Relaxed structures: GaSb/In0.4375Al0.1875Ga0.375As0.4375Sb0.5625 on GaSb(001)

Each layer is strained to the substrate's lattice, and an alloy is one quasirandom cell.

Bulk In0.4375Al0.1875Ga0.375As0.4375Sb0.5625, strained in its (001) plane (3 Al, 7 As, 6 Ga, 7 In and 9 Sb atoms), relaxed in r2SCAN+rVV10:
32
Lattice="8.6394 0 0 0 8.6394 0 0 0 12.161" pbc="T T T"
Al 4.473 0.015 0.718
Ga 4.451 4.297 0.755
In 8.515 4.393 0.824
Al 8.471 8.558 0.805
Sb 2.176 0.059 2.109
Sb 2.276 4.263 2.24
As 6.438 8.609 2.233
As 6.355 4.347 2.339
Ga 6.444 2.125 3.579
Ga 2.176 2.124 3.721
Ga 6.363 6.517 3.678
In 2.277 6.521 3.856
Sb 8.593 2.104 5.144
Sb 4.353 2.079 5.187
Sb 8.49 6.524 5.266
As 4.482 6.559 5.281
Ga 4.386 8.561 6.701
Al 8.594 0.032 6.796
In 4.446 4.391 6.796
In 8.494 4.271 6.914
Sb 2.217 8.601 8.217
Sb 6.432 0.082 8.333
Sb 2.188 4.359 8.426
As 6.423 4.245 8.526
Ga 6.353 2.209 9.902
In 2.314 2.103 10.017
In 6.45 6.447 9.981
In 2.191 6.544 10.13
Sb 8.507 2.075 11.414
As 4.493 2.16 11.53
As 8.584 6.58 11.529
As 4.383 6.478 11.629

A superlattice of the two layers (5 Al, 10 As, 34 Ga, 9 In and 38 Sb atoms), relaxed in r2SCAN:
96
Lattice="8.6394 0 0 0 8.6394 0 0 0 36.5751" pbc="T T T"
Ga 4.371 4.391 0.7
Ga 4.376 8.561 0.737
Ga 8.601 0.009 0.755
Ga 8.606 4.307 0.751
Sb 2.178 4.336 2.218
Sb 2.172 8.618 2.227
Sb 6.483 0.001 2.322
Sb 6.475 4.315 2.302
Ga 2.183 2.159 3.749
Ga 6.465 2.163 3.831
Ga 2.158 6.476 3.785
Ga 6.488 6.473 3.826
Sb 0.022 2.16 5.306
Sb 4.305 2.16 5.34
Sb 0.012 6.475 5.337
Sb 4.314 6.477 5.331
Ga 0.006 0.005 6.854
Ga 0.008 4.312 6.855
Ga 4.315 4.321 6.867
Ga 4.316 8.636 6.865
Sb 2.158 0.001 8.394
Sb 6.484 0.002 8.392
Sb 2.156 4.318 8.392
Sb 6.486 4.316 8.389
Ga 2.155 2.162 9.92
Ga 6.484 2.162 9.931
Ga 2.155 6.477 9.917
Ga 6.485 6.477 9.927
Sb 4.311 2.168 11.447
Sb 4.31 6.472 11.447
Sb 0.008 2.159 11.465
Sb 0.01 6.48 11.461
Ga 4.305 0.002 12.96
Ga 0.013 4.322 12.997
Ga 4.303 4.319 12.994
Ga 0.013 8.637 12.999
Sb 2.181 0.005 14.54
Sb 6.478 4.326 14.494
Sb 6.458 8.638 14.473
Sb 2.158 4.318 14.564
Ga 6.469 2.154 15.991
Ga 6.455 6.49 16.009
Ga 2.172 2.152 16.109
Ga 2.183 6.491 16.092
Sb 8.598 6.562 17.535
Sb 8.582 2.088 17.555
Sb 4.38 2.168 17.601
Sb 4.361 6.471 17.624
Al 4.435 0.01 19.158
Ga 4.435 4.309 19.165
In 8.509 4.338 19.2
Al 8.491 8.633 19.175
Sb 2.153 0.052 20.555
As 6.449 8.624 20.618
Sb 2.258 4.268 20.655
As 6.356 4.339 20.734
Ga 6.44 2.129 21.996
Ga 2.17 2.134 22.148
Ga 6.383 6.516 22.078
In 2.252 6.508 22.293
Sb 4.35 2.077 23.61
Sb 8.586 2.105 23.57
Sb 8.477 6.522 23.709
As 4.484 6.556 23.681
Ga 4.386 8.552 25.117
Al 8.589 0.035 25.226
In 4.445 4.393 25.22
In 8.489 4.264 25.352
Sb 2.216 8.601 26.641
Sb 6.427 0.082 26.76
Sb 2.188 4.364 26.863
As 6.418 4.247 26.962
Ga 6.351 2.205 28.334
In 2.313 2.099 28.448
In 6.45 6.451 28.418
In 2.188 6.555 28.569
Sb 8.502 2.065 29.852
As 4.494 2.152 29.962
As 8.58 6.587 29.975
As 4.383 6.484 30.069
Al 4.483 0.018 31.328
Ga 4.451 4.293 31.343
In 8.513 4.39 31.416
Al 8.461 8.558 31.424
Sb 2.182 0.074 32.707
Sb 2.278 4.252 32.825
As 6.352 4.344 32.933
As 6.432 8.607 32.875
Ga 6.446 2.145 34.205
Ga 2.18 2.127 34.331
Ga 6.351 6.489 34.311
In 2.307 6.521 34.418
Sb 4.348 2.136 35.821
Sb 8.605 2.158 35.772
Sb 8.535 6.477 35.835
As 4.455 6.495 35.923
